Relaxed structures from a DFT study of Ir(acac) adsorbed on Ir(211)

They can include metastable forms and reference structures, such as a clean host or a free molecule. Learned potentials proposed many of the starting structures, and made any amorphous part.

A slab (C5H7Ir73O2), relaxed in rev-vdW-DF2 with the first 36 atoms held:
87
Lattice="10.5678 0 0 -2.1136 10.3543 0 0 0 27.5" pbc="T T F"
Ir 9.511 0.863 6
Ir 7.397 2.589 6
Ir 5.284 4.314 6
Ir 3.17 6.04 6
Ir 1.057 7.766 6
Ir -1.057 9.492 6
Ir 3.523 0 6.788
Ir 1.409 1.726 6.788
Ir -0.705 3.451 6.788
Ir 7.75 5.177 6.788
Ir 5.636 6.903 6.788
Ir 3.523 8.629 6.788
Ir 5.988 0.863 7.575
Ir 3.875 2.589 7.575
Ir 1.761 4.314 7.575
Ir -0.352 6.04 7.575
Ir 8.102 7.766 7.575
Ir 5.988 9.492 7.575
Ir 0 0 8.363
Ir 8.454 1.726 8.363
Ir 6.341 3.451 8.363
Ir 4.227 5.177 8.363
Ir 2.114 6.903 8.363
Ir 0 8.629 8.363
Ir 2.466 0.863 9.151
Ir 0.352 2.589 9.151
Ir 8.806 4.314 9.151
Ir 6.693 6.04 9.151
Ir 4.579 7.766 9.151
Ir 2.466 9.492 9.151
Ir 7.045 0 9.938
Ir 4.932 1.726 9.938
Ir 2.818 3.451 9.938
Ir 0.705 5.177 9.938
Ir -1.409 6.903 9.938
Ir 7.045 8.629 9.938
Ir 9.496 0.845 10.72
Ir 7.381 2.57 10.709
Ir 5.271 4.294 10.723
Ir 3.149 6.02 10.714
Ir 1.039 7.751 10.719
Ir -1.072 9.471 10.722
Ir 9.846 3.422 11.45
Ir 5.613 6.891 11.45
Ir 1.4 1.703 11.458
Ir 7.727 5.162 11.452
Ir 3.497 8.601 11.462
Ir 1.391 10.332 11.461
Ir 5.984 0.857 12.23
Ir 3.876 2.595 12.263
Ir 1.747 4.343 12.294
Ir -0.36 6.041 12.294
Ir 8.139 7.76 12.3
Ir 5.994 9.492 12.26
Ir 0.009 0 13.129
Ir 8.496 1.702 13.141
Ir 6.319 3.5 13.131
Ir 4.214 5.182 13.123
Ir 2.111 6.905 13.138
Ir 0.009 8.643 13.153
Ir 2.482 0.847 13.786
Ir 0.386 2.565 13.783
Ir 8.787 4.27 13.754
Ir 6.625 6.07 13.759
Ir 4.55 7.768 13.78
Ir 2.472 9.499 13.784
Ir 4.939 1.713 14.546
Ir 2.793 3.36 14.505
Ir 6.949 8.584 14.503
Ir 4.915 10.349 14.542
Ir 0.646 5.091 14.564
Ir 9.044 6.813 14.614
Ir 7.337 2.514 15.292
H 5.68 4.803 16.47
O 0.344 5.359 16.517
H 1.093 7.898 16.543
O 8.158 3.93 16.621
C -0.475 6.429 16.594
C 8.649 6.298 16.74
C 7.775 5.139 16.804
C 6.332 5.375 17.15
H 6.051 6.434 17.119
C 0.19 7.676 17.129
H -0.477 8.547 17.094
H 8.178 7.187 17.169
H 6.159 4.982 18.168
H 0.494 7.491 18.174

A slab (C5H7Ir73O2), relaxed in rev-vdW-DF2 with the first 36 atoms held:
87
Lattice="10.5678 0 0 -2.1136 10.3543 0 0 0 27.5" pbc="T T F"
Ir 9.511 0.863 6
Ir 7.397 2.589 6
Ir 5.284 4.314 6
Ir 3.17 6.04 6
Ir 1.057 7.766 6
Ir -1.057 9.492 6
Ir 3.523 0 6.788
Ir 1.409 1.726 6.788
Ir -0.705 3.451 6.788
Ir 7.75 5.177 6.788
Ir 5.636 6.903 6.788
Ir 3.523 8.629 6.788
Ir 5.988 0.863 7.575
Ir 3.875 2.589 7.575
Ir 1.761 4.314 7.575
Ir -0.352 6.04 7.575
Ir 8.102 7.766 7.575
Ir 5.988 9.492 7.575
Ir 0 0 8.363
Ir 8.454 1.726 8.363
Ir 6.341 3.451 8.363
Ir 4.227 5.177 8.363
Ir 2.114 6.903 8.363
Ir 0 8.629 8.363
Ir 2.466 0.863 9.151
Ir 0.352 2.589 9.151
Ir 8.806 4.314 9.151
Ir 6.693 6.04 9.151
Ir 4.579 7.766 9.151
Ir 2.466 9.492 9.151
Ir 7.045 0 9.938
Ir 4.932 1.726 9.938
Ir 2.818 3.451 9.938
Ir 0.705 5.177 9.938
Ir -1.409 6.903 9.938
Ir 7.045 8.629 9.938
Ir 9.493 0.843 10.719
Ir 7.378 2.57 10.711
Ir 5.259 4.299 10.694
Ir 3.153 6.027 10.714
Ir 1.048 7.755 10.712
Ir -1.068 9.473 10.711
Ir 1.399 1.703 11.459
Ir 9.844 3.431 11.461
Ir 7.728 5.149 11.464
Ir 5.615 6.884 11.461
Ir 3.509 8.614 11.453
Ir 1.399 10.333 11.46
Ir -0.352 6.035 12.249
Ir 5.991 0.851 12.283
Ir 3.906 2.577 12.286
Ir 1.77 4.325 12.257
Ir 8.109 7.774 12.262
Ir 5.975 9.508 12.284
Ir 10.561 0.004 13.119
Ir 8.493 1.716 13.096
Ir 6.316 3.491 13.127
Ir 4.23 5.171 13.119
Ir 2.118 6.906 13.157
Ir -0.003 8.635 13.151
Ir 2.462 0.856 13.775
Ir 0.37 2.579 13.787
Ir 6.683 6.039 13.786
Ir 4.569 7.745 13.771
Ir 2.435 9.459 13.76
Ir 8.781 4.28 13.855
Ir 2.75 3.404 14.499
Ir 0.651 5.102 14.501
Ir 9.099 6.825 14.498
Ir 7.02 8.535 14.499
Ir 4.899 1.732 14.587
Ir 4.928 10.255 14.69
Ir 7.381 2.517 15.243
O 4.514 1.102 16.572
C 4.194 9.85 16.674
C 7.534 0.302 16.776
H 9.675 0.186 16.918
O 7.455 1.643 16.996
H 4.322 8.807 16.978
C 5.02 0.062 17.068
H 6.729 8.961 17.134
C 6.677 10.043 17.341
H 1.725 8.783 17.706
C 2.129 9.716 18.138
H 6.69 10.191 18.436
H 1.293 10.34 18.474
H 2.771 9.431 18.984

A slab (C5H7Ir73O2), relaxed in rev-vdW-DF2 with the first 36 atoms held:
87
Lattice="10.5678 0 0 -2.1136 10.3543 0 0 0 27.5" pbc="T T F"
Ir 9.511 0.863 6
Ir 7.397 2.589 6
Ir 5.284 4.314 6
Ir 3.17 6.04 6
Ir 1.057 7.766 6
Ir -1.057 9.492 6
Ir 3.523 0 6.788
Ir 1.409 1.726 6.788
Ir -0.705 3.451 6.788
Ir 7.75 5.177 6.788
Ir 5.636 6.903 6.788
Ir 3.523 8.629 6.788
Ir 5.988 0.863 7.575
Ir 3.875 2.589 7.575
Ir 1.761 4.314 7.575
Ir -0.352 6.04 7.575
Ir 8.102 7.766 7.575
Ir 5.988 9.492 7.575
Ir 0 0 8.363
Ir 8.454 1.726 8.363
Ir 6.341 3.451 8.363
Ir 4.227 5.177 8.363
Ir 2.114 6.903 8.363
Ir 0 8.629 8.363
Ir 2.466 0.863 9.151
Ir 0.352 2.589 9.151
Ir 8.806 4.314 9.151
Ir 6.693 6.04 9.151
Ir 4.579 7.766 9.151
Ir 2.466 9.492 9.151
Ir 7.045 0 9.938
Ir 4.932 1.726 9.938
Ir 2.818 3.451 9.938
Ir 0.705 5.177 9.938
Ir -1.409 6.903 9.938
Ir 7.045 8.629 9.938
Ir 9.5 0.84 10.709
Ir 7.385 2.571 10.721
Ir 5.266 4.302 10.714
Ir 3.163 6.029 10.712
Ir 1.045 7.747 10.714
Ir -1.066 9.461 10.692
Ir 1.382 1.699 11.472
Ir 9.847 3.423 11.471
Ir 7.73 5.165 11.459
Ir 5.616 6.889 11.461
Ir 3.508 8.608 11.459
Ir 1.394 10.329 11.465
Ir 1.76 4.323 12.249
Ir 5.999 0.862 12.261
Ir 3.88 2.594 12.26
Ir -0.338 6.052 12.26
Ir 8.075 7.791 12.289
Ir 5.962 9.502 12.277
Ir 8.434 1.763 13.111
Ir 6.344 3.451 13.123
Ir 0 8.635 13.118
Ir -2.072 10.349 13.104
Ir 4.233 5.176 13.159
Ir 2.115 6.911 13.158
Ir 2.47 0.852 13.789
Ir 8.789 4.335 13.786
Ir 6.682 6.038 13.78
Ir 4.562 7.734 13.769
Ir 2.464 9.481 13.778
Ir 0.315 2.559 13.878
Ir 4.847 1.687 14.491
Ir 2.75 3.372 14.497
Ir 0.633 5.106 14.502
Ir 9.116 6.832 14.504
Ir 7.107 8.594 14.567
Ir 4.848 10.346 14.657
Ir 9.514 0.748 15.272
O 6.737 9.525 16.574
C 5.343 9.606 16.601
O 8.662 2.042 16.655
H 5.064 7.473 16.699
C 6.797 0.546 16.78
C 7.47 1.807 17.021
H 5.821 3.146 17.136
H 3.606 8.427 17.092
H 5.782 0.488 17.182
C 4.698 8.383 17.196
C 6.731 2.908 17.715
H 7.36 3.802 17.782
H 4.958 8.324 18.268
H 6.408 2.592 18.719

A slab (C5H7Ir73O2), relaxed in rev-vdW-DF2 with the first 36 atoms held:
87
Lattice="10.5678 0 0 -2.1136 10.3543 0 0 0 27.5" pbc="T T F"
Ir 9.511 0.863 6
Ir 7.397 2.589 6
Ir 5.284 4.314 6
Ir 3.17 6.04 6
Ir 1.057 7.766 6
Ir -1.057 9.492 6
Ir 3.523 0 6.788
Ir 1.409 1.726 6.788
Ir -0.705 3.451 6.788
Ir 7.75 5.177 6.788
Ir 5.636 6.903 6.788
Ir 3.523 8.629 6.788
Ir 5.988 0.863 7.575
Ir 3.875 2.589 7.575
Ir 1.761 4.314 7.575
Ir -0.352 6.04 7.575
Ir 8.102 7.766 7.575
Ir 5.988 9.492 7.575
Ir 0 0 8.363
Ir 8.454 1.726 8.363
Ir 6.341 3.451 8.363
Ir 4.227 5.177 8.363
Ir 2.114 6.903 8.363
Ir 0 8.629 8.363
Ir 2.466 0.863 9.151
Ir 0.352 2.589 9.151
Ir 8.806 4.314 9.151
Ir 6.693 6.04 9.151
Ir 4.579 7.766 9.151
Ir 2.466 9.492 9.151
Ir 7.045 0 9.938
Ir 4.932 1.726 9.938
Ir 2.818 3.451 9.938
Ir 0.705 5.177 9.938
Ir -1.409 6.903 9.938
Ir 7.045 8.629 9.938
Ir 9.502 0.854 10.712
Ir 7.389 2.568 10.714
Ir 5.269 4.299 10.721
Ir 3.15 6.025 10.709
Ir 1.029 7.75 10.692
Ir -1.073 9.476 10.714
Ir 1.392 1.707 11.459
Ir 9.854 3.429 11.461
Ir 7.741 5.155 11.459
Ir 5.611 6.881 11.471
Ir 3.502 8.597 11.472
Ir 1.387 10.335 11.465
Ir 5.997 9.492 12.25
Ir 5.993 0.869 12.261
Ir 3.872 2.599 12.261
Ir 1.777 4.291 12.277
Ir -0.322 6.019 12.289
Ir 8.111 7.782 12.26
Ir 6.34 3.454 13.123
Ir 4.267 5.165 13.111
Ir 2.1 6.942 13.104
Ir 0.006 8.63 13.118
Ir 0.007 0.003 13.157
Ir 8.452 1.732 13.159
Ir 2.456 0.859 13.778
Ir 0.324 2.565 13.769
Ir 8.807 4.303 13.78
Ir 6.717 6.027 13.786
Ir 2.454 9.493 13.79
Ir 4.558 7.723 13.878
Ir 4.91 1.635 14.492
Ir 9.098 6.847 14.504
Ir 6.989 8.545 14.502
Ir 4.867 10.272 14.497
Ir 0.658 5.231 14.566
Ir 2.825 3.367 14.657
Ir 3.057 6.019 15.272
C 1.998 3.705 16.6
O 1.641 5.055 16.573
H -0.038 3.009 16.696
O 4.493 5.441 16.657
C 3.397 3.315 16.781
C 4.497 4.227 17.025
H 1.185 1.768 17.088
H 3.541 2.309 17.183
C 0.926 2.83 17.193
H 6.114 2.85 17.185
C 5.717 3.723 17.732
H 6.482 4.506 17.769
H 0.816 3.071 18.265
H 5.466 3.388 18.75

A slab (C5H7Ir73O2), relaxed in rev-vdW-DF2 with the first 36 atoms held:
87
Lattice="10.5678 0 0 -2.1136 10.3543 0 0 0 27.5" pbc="T T F"
Ir 9.511 0.863 6
Ir 7.397 2.589 6
Ir 5.284 4.314 6
Ir 3.17 6.04 6
Ir 1.057 7.766 6
Ir -1.057 9.492 6
Ir 3.523 0 6.788
Ir 1.409 1.726 6.788
Ir -0.705 3.451 6.788
Ir 7.75 5.177 6.788
Ir 5.636 6.903 6.788
Ir 3.523 8.629 6.788
Ir 5.988 0.863 7.575
Ir 3.875 2.589 7.575
Ir 1.761 4.314 7.575
Ir -0.352 6.04 7.575
Ir 8.102 7.766 7.575
Ir 5.988 9.492 7.575
Ir 0 0 8.363
Ir 8.454 1.726 8.363
Ir 6.341 3.451 8.363
Ir 4.227 5.177 8.363
Ir 2.114 6.903 8.363
Ir 0 8.629 8.363
Ir 2.466 0.863 9.151
Ir 0.352 2.589 9.151
Ir 8.806 4.314 9.151
Ir 6.693 6.04 9.151
Ir 4.579 7.766 9.151
Ir 2.466 9.492 9.151
Ir 7.045 0 9.938
Ir 4.932 1.726 9.938
Ir 2.818 3.451 9.938
Ir 0.705 5.177 9.938
Ir -1.409 6.903 9.938
Ir 7.045 8.629 9.938
Ir 9.502 0.853 10.712
Ir 7.389 2.568 10.716
Ir 5.266 4.294 10.722
Ir 3.149 6.017 10.711
Ir 1.034 7.752 10.693
Ir -1.074 9.482 10.714
Ir 1.396 1.71 11.456
Ir 9.856 3.429 11.458
Ir 7.734 5.152 11.46
Ir 5.61 6.874 11.471
Ir 3.504 8.601 11.457
Ir 1.388 10.343 11.47
Ir 5.991 0.875 12.274
Ir 3.884 2.594 12.303
Ir 1.786 4.285 12.276
Ir -0.337 6.042 12.25
Ir 8.105 7.783 12.253
Ir 5.985 9.492 12.251
Ir 6.333 3.456 13.123
Ir 4.267 5.162 13.139
Ir 2.092 6.944 13.106
Ir 0 8.633 13.122
Ir 0.003 0.005 13.156
Ir 8.459 1.74 13.153
Ir 2.44 0.857 13.777
Ir 0.333 2.574 13.781
Ir 8.805 4.309 13.779
Ir 6.722 6.029 13.79
Ir 2.459 9.479 13.771
Ir 4.556 7.729 13.856
Ir 4.937 1.636 14.534
Ir 0.646 5.168 14.505
Ir 9.112 6.84 14.497
Ir 6.991 8.55 14.498
Ir 4.904 10.257 14.488
Ir 2.738 3.417 14.714
Ir 3.079 6.024 15.253
O 4.616 1.052 16.529
C 3.539 3.091 16.727
H 4.527 3.574 16.652
C 2.441 3.99 16.936
C 3.679 1.696 17.096
O 2.78 5.305 17.051
H 0.355 4.368 17.218
H 0.772 2.637 17.258
C 1.113 3.639 17.545
H 1.93 0.594 17.56
C 2.835 0.958 18.079
H 3.385 0.078 18.435
H 1.191 3.704 18.645
H 2.516 1.588 18.918
